Relaxed point defects in Mg2CdSe3 (Cc)

Each is one defect in a periodic cell, named by the atoms that it adds and removes. Nearby atoms may have rearranged, and its site needn't be the most stable one. Unless it was free, the lattice is the bulk crystal's, which may come from another functional.

One Se vacancy (Cd8Mg16Se23, charge +2), relaxed in r2SCAN+rVV10:
47
Lattice="6.1131 -6.3444 -6.9051 6.1131 6.3444 -6.9051 8.5374 -6.3444 6.9173" pbc="T T T"
Mg 10.973 -1.011 -10.385
Mg 14.744 -3.195 -10.313
Se 9.765 -3.119 -9.526
Se 13.387 -1.168 -9.518
Se 9.834 1.057 -9.426
Mg 10.094 -2.69 -7.105
Mg 13.513 -5.289 -6.933
Mg 9.729 1.041 -6.866
Cd 13.463 -1.095 -6.835
Se 15.911 -5.223 -6.085
Se 12.185 1.126 -6.145
Se 12.223 -3.29 -5.983
Se 8.586 -1.075 -5.981
Se 8.499 3.102 -5.971
Mg 4.881 -3.227 -3.476
Cd 4.983 1.084 -3.455
Cd 12.237 1.084 -3.516
Mg 12.209 -7.415 -3.416
Cd 15.892 -5.262 -3.449
Mg 12.231 -3.165 -3.42
Mg 8.618 -1.042 -3.422
Cd 8.516 -5.278 -2.789
Se 14.641 -7.445 -2.665
Se 3.661 -1.093 -2.703
Se 14.634 -3.113 -2.574
Se 11.022 -1.09 -2.619
Se 7.442 1.053 -2.562
Se 11.012 -9.466 -2.537
Se 11.077 -5.286 -2.544
Se 7.269 -3.042 -2.534
Mg 14.055 -11.655 -0.235
Cd 3.977 -1.585 -0.209
Cd 14.655 -7.394 -0.052
Mg 10.988 -9.459 0.023
Mg 11.062 -5.293 0.035
Mg 14.668 -3.166 -0.041
Cd 10.958 -1.11 0.03
Mg 7.367 -3.123 0.054
Se 13.465 -5.227 0.833
Se 13.417 -9.543 0.897
Se 9.839 -7.366 0.894
Se 9.756 -3.277 0.888
Se 13.493 -1.095 0.9
Se 6.203 -1.008 0.928
Mg 9.749 -7.428 3.442
Mg 9.772 -3.156 3.438
Se 8.644 -5.286 4.298

One Se vacancy (Cd8Mg16Se23, charge -2), relaxed in r2SCAN+rVV10:
47
Lattice="6.1131 -6.3444 -6.9051 6.1131 6.3444 -6.9051 8.5374 -6.3444 6.9173" pbc="T T T"
Mg 14.674 -3.122 -10.372
Mg 11.08 -1.156 -10.264
Se 13.573 -0.889 -9.758
Se 9.878 0.993 -9.472
Se 9.755 -3.179 -9.254
Cd 13.561 -1.022 -7.126
Mg 13.371 -5.314 -6.857
Mg 9.833 1.04 -6.9
Mg 6.183 3.139 -6.865
Mg 6.529 -5.607 -6.835
Cd 6.099 -1.131 -6.843
Mg 9.734 -3.251 -6.573
Se 15.853 -5.242 -6.064
Se 12.268 1.088 -6.086
Se 12.28 -3.131 -6.049
Se 8.607 -0.996 -5.975
Se 8.563 3.013 -6.007
Cd 8.812 -4.727 -4.367
Mg 12.174 -7.341 -3.486
Mg 5 -3.243 -3.465
Mg 12.238 -3.208 -3.463
Mg 15.926 -9.556 -3.384
Cd 15.901 -5.286 -3.395
Mg 8.514 -1.047 -3.406
Cd 4.872 1.009 -3.38
Cd 12.258 1.07 -3.429
Se 3.694 -1.219 -2.663
Se 14.618 -7.479 -2.612
Se 11.023 -5.262 -2.568
Se 10.983 -1.116 -2.616
Se 10.998 -9.453 -2.542
Se 7.34 -3.105 -2.49
Se 14.649 -3.102 -2.536
Se 7.403 1.108 -2.522
Mg 11.142 -9.578 0.023
Mg 10.956 -5.277 -0.028
Cd 10.99 -1.108 0.044
Mg 7.205 -3.026 0.052
Cd 2.873 -0.669 0.067
Se 13.6 -9.811 0.864
Se 9.905 -7.46 0.859
Se 13.38 -5.255 0.858
Se 9.675 -3.238 0.946
Se 5.881 -0.963 0.867
Se 13.462 -1.152 0.973
Mg 9.839 -7.417 3.438
Se 8.646 -5.331 4.376

One Mg vacancy (Cd8Mg15Se24, charge -2), relaxed in r2SCAN+rVV10:
47
Lattice="6.1131 -6.3444 -6.9051 6.1131 6.3444 -6.9051 8.5374 -6.3444 6.9173" pbc="T T T"
Mg 11.007 -1.053 -10.452
Se 9.764 -3.081 -9.461
Se 13.438 -1.102 -9.542
Se 9.856 1.054 -9.467
Mg 13.457 -5.298 -6.896
Mg 9.752 -3.223 -6.874
Cd 13.461 -1.067 -6.897
Mg 9.766 1.05 -6.912
Mg 6.096 3.299 -6.868
Se 8.403 -5.209 -6.148
Se 15.874 -5.238 -6.092
Se 12.194 1.116 -6.073
Se 12.198 -3.241 -6.009
Se 8.612 -1.055 -6.02
Se 8.542 3.114 -6.021
Cd 8.578 -5.256 -3.572
Mg 4.903 -3.19 -3.555
Mg 8.565 -1.057 -3.458
Cd 4.857 1.078 -3.452
Mg 8.578 3.164 -3.455
Mg 12.243 -7.407 -3.434
Cd 15.887 -5.266 -3.433
Mg 12.241 -3.177 -3.432
Cd 12.366 1.071 -3.387
Se 10.978 -9.459 -2.555
Se 14.662 -7.468 -2.614
Se 7.308 -3.106 -2.565
Se 14.647 -3.088 -2.551
Se 3.666 -1.135 -2.626
Se 10.981 -1.104 -2.62
Se 7.388 1.057 -2.563
Se 11.066 -5.293 -2.549
Mg 11.11 -9.515 0.041
Mg 11.009 -5.294 0.023
Mg 7.346 -3.163 -0.008
Cd 14.579 -7.538 0.082
Cd 11.129 -1.092 0.073
Cd 3.618 -0.96 0.054
Se 13.447 -5.215 0.809
Se 13.467 -9.727 0.863
Se 9.852 -7.416 0.896
Se 9.746 -3.239 0.894
Se 6.172 -1.061 0.898
Se 13.569 -0.929 0.874
Mg 9.751 -7.314 3.481
Mg 9.752 -3.272 3.487
Se 8.647 -5.295 4.467

One Mg vacancy (Cd8Mg15Se24, charge -1, atomic moments summing to 0.6 μB), relaxed in r2SCAN+rVV10:
47
Lattice="6.1131 -6.3444 -6.9051 6.1131 6.3444 -6.9051 8.5374 -6.3444 6.9173" pbc="T T T"
Mg 11.009 -1.026 -10.479
Se 9.786 -3.066 -9.493
Se 13.427 -1.11 -9.549
Se 9.872 1.056 -9.452
Mg 13.46 -5.295 -6.9
Mg 9.759 -3.152 -6.925
Cd 13.453 -1.078 -6.895
Mg 9.782 1.053 -6.891
Mg 6.09 3.283 -6.87
Se 8.453 -5.212 -6.197
Se 15.881 -5.242 -6.077
Se 12.179 -3.25 -6.015
Se 8.605 -1.042 -6.01
Se 12.219 1.108 -6.018
Se 8.534 3.108 -6.014
Cd 8.512 -5.263 -3.552
Mg 4.912 -3.212 -3.574
Cd 4.87 1.08 -3.466
Mg 15.897 -9.531 -3.402
Mg 12.228 -7.4 -3.436
Cd 15.904 -5.266 -3.421
Mg 12.232 -3.186 -3.441
Mg 8.565 -1.052 -3.448
Mg 8.582 3.156 -3.45
Cd 12.305 1.066 -3.321
Se 3.69 -1.146 -2.652
Se 14.643 -7.444 -2.598
Se 11.014 -5.291 -2.579
Se 7.303 -3.107 -2.565
Se 10.982 -1.12 -2.591
Se 7.387 1.057 -2.562
Se 10.979 -9.448 -2.529
Se 14.632 -3.107 -2.546
Mg 10.982 -5.293 0.012
Mg 7.336 -3.157 0.005
Cd 3.63 -1.028 0.007
Mg 11.118 -9.521 0.067
Cd 14.571 -7.519 0.095
Cd 11.129 -1.095 0.104
Se 13.506 -9.75 0.836
Se 13.419 -5.212 0.799
Se 13.601 -0.898 0.832
Se 9.841 -7.417 0.908
Se 9.735 -3.24 0.916
Se 6.155 -1.05 0.897
Mg 9.786 -7.394 3.492
Se 8.689 -5.294 4.423

One Cd vacancy (Cd7Mg16Se24, charge -1, atomic moments summing to 0.6 μB), relaxed in r2SCAN+rVV10:
47
Lattice="6.1131 -6.3444 -6.9051 6.1131 6.3444 -6.9051 8.5374 -6.3444 6.9173" pbc="T T T"
Mg 10.997 -1.048 -10.366
Se 9.788 -3.13 -9.489
Se 13.429 -1.118 -9.535
Se 9.865 1.08 -9.488
Mg 13.448 -5.295 -6.904
Mg 9.757 -3.11 -6.903
Cd 13.46 -1.078 -6.875
Mg 9.742 1.004 -6.909
Mg 6.094 3.119 -6.881
Se 8.549 -5.234 -6.09
Se 15.873 -5.216 -6.052
Se 8.539 -1.056 -6.072
Se 12.193 1.115 -6.082
Se 12.186 -3.246 -6.011
Se 8.537 3.101 -6.016
Mg 4.924 -3.174 -3.566
Cd 4.908 1.062 -3.596
Mg 8.53 -1.053 -3.539
Mg 8.568 3.142 -3.451
Mg 15.885 -9.508 -3.378
Mg 12.249 -7.394 -3.379
Cd 8.56 -5.258 -3.439
Cd 15.86 -5.319 -3.374
Mg 12.235 -3.19 -3.441
Cd 12.224 1.077 -3.424
Se 7.306 -3.095 -2.551
Se 14.636 -3.096 -2.55
Se 3.684 -1.113 -2.636
Se 10.954 -1.118 -2.631
Se 7.39 1.045 -2.559
Se 10.96 -9.453 -2.536
Se 14.636 -7.463 -2.489
Se 11.052 -5.279 -2.532
Mg 14.623 -11.577 0.039
Mg 7.357 -3.161 0.01
Cd 3.679 -1.081 0.018
Cd 10.996 -1.075 0.033
Mg 11.104 -9.488 0.05
Mg 11.099 -5.295 0.056
Se 13.534 -5.387 0.716
Se 13.502 -9.469 0.82
Se 9.844 -7.394 0.907
Se 9.758 -3.251 0.938
Se 6.193 -1.059 0.938
Se 13.509 -1.06 0.891
Mg 9.791 -7.399 3.472
Se 8.611 -5.304 4.363

One interstitial Se atom (Cd8Mg16Se25, charge -2), loosely relaxed in r2SCAN+rVV10:
49
Lattice="6.1131 -6.3444 -6.9051 6.1131 6.3444 -6.9051 8.5374 -6.3444 6.9173" pbc="T T T"
Se 13.309 -1.153 -12.071
Mg 11.183 -1.077 -10.686
Mg 14.552 -2.93 -10.538
Se 9.829 -3.019 -9.613
Se 9.943 0.954 -9.646
Se 13.437 -1.078 -8.957
Mg 10.004 -2.974 -7.055
Mg 10.051 0.789 -7.096
Mg 13.345 -5.204 -6.958
Mg 6.257 3.385 -6.767
Mg 6.237 -5.58 -6.734
Cd 13.721 -1.081 -6.436
Se 8.82 -4.97 -6.234
Se 8.847 2.736 -6.222
Se 15.719 -5.098 -6.063
Se 8.61 -1.073 -6.115
Se 12.243 -3.199 -5.851
Se 12.285 1.066 -5.909
Mg 8.451 -1.002 -3.569
Mg 12.232 -7.377 -3.468
Cd 8.481 -5.424 -3.518
Mg 4.912 -3.201 -3.503
Cd 4.89 1.076 -3.472
Cd 15.922 -5.23 -3.403
Mg 12.213 -3.183 -3.303
Cd 12.187 1.126 -3.26
Se 14.658 -7.458 -2.659
Se 10.835 -1.098 -2.731
Se 10.89 -9.366 -2.557
Se 7.313 -3.122 -2.61
Se 3.739 -1.125 -2.569
Se 7.406 1.166 -2.624
Se 11.028 -5.312 -2.528
Se 14.66 -3.084 -2.47
Cd 10.449 -1.065 -0.102
Mg 11.072 -9.529 -0.003
Cd 14.626 -7.441 -0.002
Mg 11.066 -5.249 0.026
Mg 7.241 -3.218 -0.033
Cd 3.627 -1.125 0.133
Se 12.882 -1.077 0.562
Se 13.507 -5.164 0.793
Se 13.492 -9.692 0.852
Se 9.599 -3.354 0.921
Se 6.218 -1.038 0.875
Se 10.139 -7.396 1.085
Mg 9.799 -3.22 3.486
Mg 9.842 -7.384 3.608
Se 8.627 -5.299 4.463

One interstitial Se atom (Cd8Mg16Se25, charge -1, atomic moments summing to 0.7 μB), loosely relaxed in r2SCAN+rVV10:
49
Lattice="6.1131 -6.3444 -6.9051 6.1131 6.3444 -6.9051 8.5374 -6.3444 6.9173" pbc="T T T"
Se 12.941 -1.177 -12.178
Mg 11.05 -1.069 -10.557
Mg 14.589 -3.011 -10.488
Se 9.912 0.997 -9.576
Se 9.807 -3.064 -9.539
Se 13.518 -1.055 -9.121
Mg 9.962 -3.034 -6.973
Mg 10.01 0.847 -7.021
Mg 13.369 -5.196 -6.939
Mg 6.244 3.264 -6.857
Mg 6.192 -5.497 -6.799
Cd 13.758 -1.075 -6.567
Se 8.78 -5.066 -6.134
Se 15.752 -5.098 -6.062
Se 8.619 -1.069 -6.086
Se 8.84 2.849 -6.139
Se 12.3 1.039 -5.958
Se 12.264 -3.161 -5.903
Mg 12.245 -7.381 -3.459
Cd 8.554 -5.321 -3.455
Mg 4.928 -3.197 -3.483
Mg 8.477 -1 -3.543
Cd 4.913 1.076 -3.456
Cd 15.909 -5.252 -3.409
Mg 12.244 -3.163 -3.346
Cd 12.208 1.119 -3.308
Se 10.869 -1.096 -2.708
Se 10.923 -9.385 -2.566
Se 14.666 -7.467 -2.647
Se 7.321 -3.092 -2.579
Se 3.744 -1.12 -2.571
Se 7.416 1.148 -2.598
Se 11.087 -5.287 -2.532
Se 14.679 -3.083 -2.516
Cd 10.345 -1.081 -0.113
Mg 11.096 -9.527 -0.017
Cd 14.649 -7.454 0.003
Mg 11.091 -5.253 0.016
Mg 7.252 -3.217 -0.013
Cd 3.7 -1.1 0.103
Se 12.862 -1.087 0.5
Se 13.514 -5.197 0.814
Se 13.493 -9.678 0.877
Se 9.618 -3.369 0.93
Se 6.254 -1.03 0.886
Se 10.143 -7.398 1.053
Mg 9.797 -3.219 3.493
Mg 9.857 -7.38 3.577
Se 8.634 -5.304 4.433

Se in place of one Mg atom (Cd8Mg15Se25, charge -2), relaxed in r2SCAN+rVV10:
48
Lattice="6.1131 -6.3444 -6.9051 6.1131 6.3444 -6.9051 8.5374 -6.3444 6.9173" pbc="T T T"
Mg 10.956 -1.029 -10.305
Se 13.406 -1.11 -9.499
Se 9.726 -3.111 -9.398
Se 9.859 1.049 -9.395
Cd 6.446 -0.577 -7.007
Mg 13.344 -5.351 -6.869
Mg 9.897 1.15 -6.885
Mg 6.149 3.209 -6.906
Mg 9.732 -3.129 -6.84
Cd 13.468 -1.107 -6.849
Mg 5.988 -5.202 -6.705
Se 15.783 -5.281 -6.166
Se 8.472 -5.168 -5.966
Se 12.158 -3.258 -5.964
Se 12.295 1.119 -6.004
Se 8.527 3.121 -5.978
Se 8.771 -0.943 -5.895
Se 4.497 -3.825 -4.985
Cd 16.037 -5.191 -3.537
Mg 12.189 -7.462 -3.359
Mg 12.221 -3.236 -3.394
Mg 8.499 3.135 -3.423
Mg 15.837 -9.576 -3.317
Cd 8.472 -5.139 -3.288
Mg 8.516 -1.094 -3.316
Cd 4.761 0.951 -3.285
Cd 12.249 1.064 -3.348
Se 14.69 -7.343 -2.771
Se 14.633 -3.14 -2.552
Se 3.705 -1.281 -2.574
Se 10.984 -1.152 -2.573
Se 10.874 -9.508 -2.518
Se 11.039 -5.33 -2.491
Se 7.216 -3.048 -2.47
Se 7.322 1.051 -2.518
Se 13.653 -9.136 -0.213
Mg 7.373 -3.114 0.018
Cd 3.578 -0.982 -0.016
Mg 11.122 -9.587 0.148
Mg 11 -5.348 0.065
Cd 10.987 -1.141 0.092
Se 9.859 -7.467 0.945
Se 13.396 -5.123 0.941
Se 13.491 -1.112 0.938
Se 9.749 -3.304 1
Se 6.085 -1.081 0.98
Mg 9.872 -7.438 3.532
Se 8.632 -5.402 4.438

Se in place of one Mg atom (Cd8Mg15Se25, charge -4), loosely relaxed in r2SCAN+rVV10:
48
Lattice="6.1131 -6.3444 -6.9051 6.1131 6.3444 -6.9051 8.5374 -6.3444 6.9173" pbc="T T T"
Mg 10.794 -0.661 -10.477
Mg 14.605 -3.065 -10.256
Se 9.849 -3.197 -9.701
Se 13.331 -0.934 -9.568
Se 9.332 -0.149 -8.42
Cd 6.757 -0.753 -7.328
Mg 9.707 -2.595 -7.117
Mg 6.269 3.152 -7.013
Mg 13.224 -5.204 -6.936
Cd 13.533 -1.006 -6.92
Mg 6.129 -5.103 -6.791
Se 15.677 -5.235 -6.433
Mg 9.83 0.998 -6.301
Se 8.635 -4.963 -6.125
Se 12.108 -3.081 -6.049
Se 8.605 3.227 -5.924
Se 8.65 -1.046 -5.323
Se 18.504 -4.647 -4.373
Cd 16.115 -5.276 -3.682
Cd 4.794 0.877 -3.582
Mg 12.139 -7.422 -3.474
Cd 8.479 -5.012 -3.456
Mg 12.254 -3.162 -3.476
Cd 12.262 1.139 -3.211
Se 14.622 -7.396 -3.067
Mg 8.504 -1.075 -2.875
Se 14.69 -3.169 -2.67
Se 3.71 -1.299 -2.693
Se 11.036 -5.262 -2.605
Se 7.259 1.17 -2.553
Se 11.072 -1.129 -2.476
Se 10.913 -9.41 -2.428
Se 7.137 -3.098 -2.35
Cd 3.563 -0.871 -0.147
Mg 11.118 -5.359 -0.041
Mg 7.396 -3.103 0.112
Cd 11.123 -1.017 0.189
Se 13.854 -9.11 0.282
Mg 11.39 -9.683 0.363
Se 13.567 -5.256 0.66
Se 13.705 -1.102 0.783
Se 9.938 -7.466 0.868
Se 9.857 -3.301 0.871
Se 6.053 -1.012 0.876
Se 6.229 -5.19 1.038
Mg 9.871 -7.418 3.452
Mg 9.818 -3.214 3.456
Se 8.697 -5.338 4.385

Se in place of one Mg atom (Cd8Mg15Se25, charge +1, atomic moments summing to 0.6 μB), relaxed in r2SCAN+rVV10:
48
Lattice="6.1131 -6.3444 -6.9051 6.1131 6.3444 -6.9051 8.5374 -6.3444 6.9173" pbc="T T T"
Mg 11.013 -1.03 -10.363
Se 9.767 -3.094 -9.481
Se 13.421 -1.146 -9.526
Se 9.824 1.03 -9.432
Se 6.421 -4.853 -7.114
Mg 13.427 -5.309 -6.9
Mg 17.028 -3.197 -6.917
Mg 9.834 -3.091 -6.937
Cd 13.444 -1.096 -6.874
Cd 6.119 -0.996 -6.884
Mg 9.778 1.013 -6.878
Mg 6.124 3.229 -6.904
Se 8.691 -5.272 -6.065
Se 12.212 1.106 -6.081
Se 15.833 -5.253 -6.045
Se 12.194 -3.258 -6.003
Se 8.6 -1.079 -5.989
Se 8.509 3.053 -5.995
Mg 12.217 -7.41 -3.442
Cd 15.864 -5.292 -3.397
Mg 4.913 -3.24 -3.359
Mg 12.225 -3.203 -3.448
Mg 8.552 -1.058 -3.433
Cd 12.111 1.047 -3.449
Cd 4.918 1.09 -3.437
Mg 8.566 3.136 -3.438
Cd 8.542 -5.298 -3.334
Se 10.967 -9.453 -2.553
Se 14.626 -7.491 -2.6
Se 11.058 -5.307 -2.563
Se 3.682 -1.122 -2.647
Se 10.968 -1.149 -2.612
Se 7.315 -3.113 -2.547
Se 14.615 -3.125 -2.54
Se 7.401 1.042 -2.546
Mg 10.991 -5.302 -0.002
Mg 7.354 -3.161 0.019
Cd 3.722 -1.245 -0.023
Cd 11.003 -1.061 0.034
Se 13.398 -5.18 0.839
Se 9.839 -7.409 0.9
Se 9.758 -3.245 0.879
Se 6.171 -1.07 0.909
Se 13.504 -1.001 0.897
Se 13.326 -9.491 0.969
Mg 9.819 -7.519 3.443
Mg 9.823 -3.136 3.417
Se 8.62 -5.318 4.185

Se in place of one Mg atom (Cd8Mg15Se25, charge -1, atomic moments summing to 0.6 μB), relaxed in r2SCAN+rVV10:
48
Lattice="6.1131 -6.3444 -6.9051 6.1131 6.3444 -6.9051 8.5374 -6.3444 6.9173" pbc="T T T"
Mg 14.616 -3.172 -10.309
Mg 10.978 -1.004 -10.301
Se 13.413 -1.063 -9.515
Se 9.773 -3.117 -9.443
Se 9.698 0.961 -9.33
Mg 6.241 -5.348 -6.961
Cd 6.356 -0.794 -6.968
Mg 13.387 -5.323 -6.89
Mg 9.792 -3.126 -6.881
Cd 13.435 -1.056 -6.87
Mg 6.126 3.237 -6.881
Mg 17.127 -3.207 -6.752
Mg 9.841 1.136 -6.815
Se 15.81 -5.29 -6.104
Se 8.585 -5.2 -6.004
Se 12.199 -3.237 -5.991
Se 8.509 3.142 -5.961
Se 8.728 -0.999 -5.914
Se 4.25 -3.548 -4.472
Cd 15.842 -5.287 -3.461
Mg 12.152 -7.452 -3.384
Mg 12.23 -3.2 -3.427
Cd 4.836 0.971 -3.356
Cd 12.232 1.117 -3.372
Cd 8.505 -5.118 -3.31
Mg 8.54 -1.093 -3.332
Se 14.612 -7.485 -2.672
Se 3.687 -1.235 -2.584
Se 11.008 -1.112 -2.611
Se 10.877 -9.477 -2.493
Se 11.06 -5.298 -2.533
Se 14.62 -3.113 -2.531
Se 7.228 -3.042 -2.503
Se 7.36 1.057 -2.534
Mg 11.016 -5.318 0.016
Mg 7.398 -3.12 -0.016
Cd 3.682 -1.05 0.032
Cd 11.011 -1.109 0.031
Se 13.57 -9.448 0.154
Se 9.836 -7.408 0.9
Se 6.149 -5.185 0.884
Se 13.424 -5.18 0.883
Se 9.788 -3.269 0.935
Se 13.505 -0.995 0.94
Se 6.165 -1.073 0.967
Mg 9.856 -7.466 3.46
Mg 9.801 -3.216 3.495
Se 8.661 -5.363 4.304

Se in place of one Mg atom (Cd8Mg15Se25, charge -3, atomic moments summing to 0.7 μB), relaxed in r2SCAN+rVV10:
48
Lattice="6.1131 -6.3444 -6.9051 6.1131 6.3444 -6.9051 8.5374 -6.3444 6.9173" pbc="T T T"
Se 10.106 1.843 -11.044
Mg 10.884 -0.613 -10.456
Mg 14.605 -3.064 -10.261
Se 9.862 -3.092 -9.651
Se 13.363 -0.934 -9.561
Se 9.26 0.094 -8.596
Cd 6.528 -0.89 -7.166
Mg 9.767 -2.815 -7.071
Mg 6.24 3.161 -6.988
Mg 13.301 -5.255 -6.946
Mg 6.201 -5.206 -6.915
Cd 13.505 -0.995 -6.915
Mg 9.825 1.105 -6.441
Se 15.734 -5.309 -6.288
Se 8.641 -5.023 -6.112
Se 12.167 -3.134 -6.059
Se 8.577 3.263 -5.916
Se 8.673 -1.051 -5.552
Cd 16.11 -5.213 -3.587
Mg 12.264 -3.176 -3.486
Cd 4.8 0.969 -3.499
Mg 12.141 -7.437 -3.447
Cd 8.508 -5.023 -3.432
Cd 12.271 1.14 -3.268
Mg 8.506 -1.097 -3.063
Se 14.601 -7.42 -2.89
Se 3.744 -1.236 -2.684
Se 11.055 -5.266 -2.593
Se 14.683 -3.124 -2.642
Se 11.049 -1.118 -2.57
Se 7.321 1.141 -2.57
Se 10.903 -9.438 -2.438
Se 7.149 -3.077 -2.423
Cd 3.628 -0.901 -0.132
Mg 11.099 -5.355 -0.029
Mg 7.4 -3.101 0.045
Cd 11.113 -1.089 0.084
Mg 11.205 -9.653 0.25
Se 13.684 -9.345 0.493
Se 13.531 -5.242 0.728
Se 13.654 -1.076 0.794
Se 9.908 -7.452 0.878
Se 9.837 -3.297 0.874
Se 6.105 -1.029 0.903
Se 6.206 -5.171 0.987
Mg 9.84 -3.164 3.448
Mg 9.904 -7.408 3.461
Se 8.711 -5.305 4.325

Mg in place of one Se atom (Cd8Mg17Se23, charge +2), relaxed in r2SCAN+rVV10:
48
Lattice="6.1131 -6.3444 -6.9051 6.1131 6.3444 -6.9051 8.5374 -6.3444 6.9173" pbc="T T T"
Mg 10.985 -1.027 -10.309
Se 13.408 -1.175 -9.547
Se 9.732 -3.234 -9.434
Se 9.834 1.045 -9.413
Mg 13.455 -5.351 -6.876
Cd 6.141 -1.107 -6.906
Cd 13.47 -1.1 -6.881
Mg 9.796 1.163 -6.853
Mg 6.226 3.175 -6.876
Mg 9.948 -2.941 -6.846
Se 15.879 -5.229 -6.066
Se 12.245 1.104 -6.097
Se 12.253 -3.273 -5.978
Se 8.632 -0.993 -5.991
Se 8.605 3.258 -5.987
Cd 5.093 0.932 -3.601
Mg 12.242 -7.406 -3.49
Cd 12.126 1.079 -3.484
Mg 8.63 3.124 -3.451
Cd 15.888 -5.268 -3.429
Mg 4.886 -3.221 -3.419
Mg 12.267 -3.193 -3.418
Mg 8.627 -1.045 -3.433
Cd 8.533 -5.296 -3.114
Se 14.64 -7.45 -2.623
Se 11.065 -5.301 -2.591
Se 7.301 -3.076 -2.595
Se 3.639 -1.09 -2.587
Se 11.038 -1.125 -2.6
Se 11.026 -9.443 -2.539
Se 14.646 -3.125 -2.517
Se 7.461 1.043 -2.533
Mg 2.552 0.975 -1.605
Mg 11.062 -9.54 0.009
Mg 10.991 -5.284 -0.014
Mg 7.241 -3.083 0
Cd 10.964 -1.08 0.044
Mg 14.509 -11.767 0.077
Cd 3.342 -0.517 0.566
Se 13.434 -5.238 0.744
Se 9.87 -7.422 0.824
Se 9.68 -3.251 0.836
Se 13.48 -9.632 0.938
Se 6.009 -1.008 0.874
Se 13.458 -1.162 0.978
Mg 9.775 -7.547 3.333
Mg 9.702 -3.115 3.354
Se 8.696 -5.336 4.385

Mg in place of one Se atom (Cd8Mg17Se23, charge +4), relaxed in r2SCAN+rVV10:
48
Lattice="6.1131 -6.3444 -6.9051 6.1131 6.3444 -6.9051 8.5374 -6.3444 6.9173" pbc="T T T"
Mg 14.607 -3.077 -10.316
Mg 10.838 -1.405 -10.248
Se 10.004 0.996 -9.56
Se 13.341 -0.904 -9.521
Se 9.741 -3.364 -9.27
Mg 9.851 1.138 -6.961
Mg 6.227 3.227 -6.888
Mg 13.566 -5.181 -6.799
Cd 6.165 -0.997 -6.753
Cd 13.583 -1.034 -6.782
Mg 9.839 -3.126 -6.729
Se 16 -5.081 -5.955
Se 12.265 -3.159 -5.973
Se 8.692 -0.97 -6.02
Se 8.582 3.114 -5.956
Se 8.353 -5.14 -5.923
Mg 6.036 -5.298 -4.314
Mg 8.899 -0.523 -3.58
Cd 9.204 -5.807 -3.544
Cd 12.053 1.14 -3.528
Mg 16.01 -9.507 -3.443
Mg 12.369 -7.31 -3.391
Mg 12.445 -3.067 -3.45
Cd 5.019 0.986 -3.446
Cd 15.824 -5.398 -3.324
Se 10.941 -9.307 -2.654
Se 14.718 -7.545 -2.484
Se 14.858 -3.049 -2.536
Se 3.628 -1.051 -2.544
Se 11.083 -1.098 -2.532
Se 11.344 -5.17 -2.424
Se 7.45 1.147 -2.447
Mg 14.588 -11.638 -0.325
Mg 11.116 -9.472 -0.159
Mg 11.049 -5.263 0.127
Cd 3.617 -1.048 0.086
Cd 11.052 -0.919 0.106
Mg 7.381 -3.019 0.633
Se 6.15 -5.18 0.735
Se 9.991 -7.438 0.942
Se 13.475 -5.151 0.874
Se 9.862 -3.132 0.908
Se 6.14 -0.871 0.947
Se 13.519 -9.647 1.014
Se 13.598 -0.961 1.013
Mg 11.946 -9.496 3.05
Mg 9.76 -7.19 3.493
Se 8.474 -5.155 4.142

Mg in place of one Se atom (Cd8Mg17Se23, charge -2), relaxed in r2SCAN+rVV10:
48
Lattice="6.1131 -6.3444 -6.9051 6.1131 6.3444 -6.9051 8.5374 -6.3444 6.9173" pbc="T T T"
Mg 11.112 -1.083 -10.396
Mg 14.698 -3.176 -10.308
Se 9.816 -3.152 -9.515
Se 13.473 -1.09 -9.501
Se 9.89 1.028 -9.476
Cd 13.279 -1.237 -6.92
Mg 9.844 1.028 -6.891
Mg 6.248 3.292 -6.93
Mg 13.301 -5.352 -6.802
Cd 6.129 -1.115 -6.842
Mg 6.841 -5.167 -6.484
Mg 9.324 -3.414 -6.446
Cd 9.142 -7.003 -6.134
Se 15.813 -5.242 -6.076
Se 12.264 1.085 -6.058
Se 11.97 -3.328 -5.948
Se 8.605 -0.979 -5.933
Se 8.546 2.946 -5.939
Cd 8.525 -5.12 -4.014
Cd 5.113 1.155 -3.721
Mg 15.908 -9.495 -3.45
Mg 12.176 -7.349 -3.421
Cd 15.917 -5.284 -3.419
Mg 12.203 -3.253 -3.397
Mg 4.978 -3.186 -3.449
Mg 8.543 -1.056 -3.373
Cd 12.293 1.039 -3.423
Se 3.684 -1.029 -3.011
Se 14.632 -7.455 -2.605
Se 14.657 -3.09 -2.598
Se 11.011 -1.121 -2.582
Se 11.033 -9.49 -2.53
Se 10.968 -5.286 -2.535
Se 7.422 1.069 -2.464
Se 7.298 -3.062 -2.435
Mg 2.768 0.854 -1.565
Mg 11.065 -9.555 0.03
Mg 10.907 -5.282 -0.015
Mg 7.269 -3.065 0.092
Cd 11.128 -1.028 0.076
Se 13.414 -5.151 0.609
Se 9.753 -7.46 0.748
Se 13.488 -9.684 0.892
Se 9.746 -3.171 0.905
Se 5.953 -1.056 0.95
Se 13.665 -0.91 0.869
Mg 9.737 -7.436 3.263
Se 8.736 -5.322 4.4
